Relaxed crystal structures

Cu24PbGe7 (Imm2), relaxed in r2SCAN:
{"group": "Imm2", "cell": {"a": 8.396, "b": 10.586, "c": 9.152}, "sites": [["Pb", "2a", 0, 0, -0.0003], ["Ge", "2a", 0, 0, 0.4987], ["Ge", "2b", 0, 0.5, 0.0001], ["Ge", "2b", 0, 0.5, 0.5025], ["Ge", "8e", 0.2511, 0.2531, 0.3283], ["Cu", "4d", 0, 0.2588, 0.9966], ["Cu", "4d", 0, 0.2514, 0.4946], ["Cu", "4c", 0.2476, 0, 0.3278], ["Cu", "4c", 0.2592, 0, 0.8232], ["Cu", "4d", 0, 0.1322, 0.2536], ["Cu", "4d", 0, 0.1306, 0.7354], ["Cu", "4d", 0, 0.3745, 0.2437], ["Cu", "4d", 0, 0.3759, 0.7485], ["Cu", "8e", 0.2585, 0.131, 0.087], ["Cu", "8e", 0.2495, 0.1228, 0.5787]]}

Cu24Ge7Te (Imm2), relaxed in r2SCAN:
{"group": "Imm2", "cell": {"a": 8.41, "b": 10.562, "c": 9.158}, "sites": [["Te", "2a", 0, 0, -0.0001], ["Ge", "2a", 0, 0, 0.4995], ["Ge", "2b", 0, 0.5, 0.0013], ["Ge", "2b", 0, 0.5, 0.5004], ["Ge", "8e", 0.2503, 0.2516, 0.327], ["Cu", "4d", 0, 0.2593, 0.9949], ["Cu", "4d", 0, 0.2525, 0.4939], ["Cu", "4c", 0.249, 0, 0.3307], ["Cu", "4c", 0.2587, 0, 0.8234], ["Cu", "4d", 0, 0.1301, 0.2531], ["Cu", "4d", 0, 0.1318, 0.7345], ["Cu", "4d", 0, 0.3737, 0.243], ["Cu", "4d", 0, 0.3771, 0.7475], ["Cu", "8e", 0.258, 0.1297, 0.0868], ["Cu", "8e", 0.2495, 0.1234, 0.5795]]}

Cu24Ge7Sb (Imm2), relaxed in r2SCAN:
{"group": "Imm2", "cell": {"a": 8.389, "b": 10.557, "c": 9.131}, "sites": [["Sb", "2a", 0, 0, -0.0008], ["Ge", "2a", 0, 0, 0.4985], ["Ge", "2b", 0, 0.5, 0.0007], ["Ge", "2b", 0, 0.5, 0.5014], ["Ge", "8e", 0.2503, 0.2508, 0.3257], ["Cu", "4d", 0, 0.2565, 0.9954], ["Cu", "4d", 0, 0.2507, 0.494], ["Cu", "4c", 0.2492, 0, 0.3296], ["Cu", "4c", 0.2565, 0, 0.8257], ["Cu", "4d", 0, 0.1298, 0.2497], ["Cu", "4d", 0, 0.1288, 0.7374], ["Cu", "4d", 0, 0.3745, 0.2439], ["Cu", "4d", 0, 0.3754, 0.7463], ["Cu", "8e", 0.2562, 0.1285, 0.0842], ["Cu", "8e", 0.2498, 0.1234, 0.5798]]}

Cu24Ge7Se (Imm2), relaxed in r2SCAN:
{"group": "Imm2", "cell": {"a": 8.373, "b": 10.5, "c": 9.117}, "sites": [["Se", "2a", 0, 0, 0.0067], ["Ge", "2a", 0, 0, 0.5007], ["Ge", "2b", 0, 0.5, 0.001], ["Ge", "2b", 0, 0.5, 0.4979], ["Ge", "8e", 0.2513, 0.2523, 0.3268], ["Cu", "4d", 0, 0.2565, 0.9936], ["Cu", "4d", 0, 0.252, 0.4937], ["Cu", "4c", 0.2498, 0, 0.3313], ["Cu", "4c", 0.2537, 0, 0.8259], ["Cu", "4d", 0, 0.1286, 0.2503], ["Cu", "4d", 0, 0.1304, 0.737], ["Cu", "4d", 0, 0.3737, 0.2429], ["Cu", "4d", 0, 0.3772, 0.7452], ["Cu", "8e", 0.2548, 0.1275, 0.0849], ["Cu", "8e", 0.2497, 0.1239, 0.5799]]}

Cu24Ge7Se (Imm2), relaxed in PBEsol:
{"group": "Imm2", "cell": {"a": 8.351, "b": 10.427, "c": 9.067}, "sites": [["Se", "2a", 0, 0, 0.0009], ["Ge", "2a", 0, 0, 0.4989], ["Ge", "2b", 0, 0.5, -0.0007], ["Ge", "2b", 0, 0.5, 0.4972], ["Ge", "8e", 0.251, 0.2519, 0.3277], ["Cu", "4d", 0, 0.2546, 0.9953], ["Cu", "4d", 0, 0.2516, 0.4949], ["Cu", "4c", 0.2496, 0, 0.3299], ["Cu", "4c", 0.2536, 0, 0.826], ["Cu", "4d", 0, 0.128, 0.249], ["Cu", "4d", 0, 0.129, 0.7383], ["Cu", "4d", 0, 0.3738, 0.243], ["Cu", "4d", 0, 0.3764, 0.7453], ["Cu", "8e", 0.254, 0.1267, 0.0843], ["Cu", "8e", 0.2498, 0.1239, 0.5799]]}
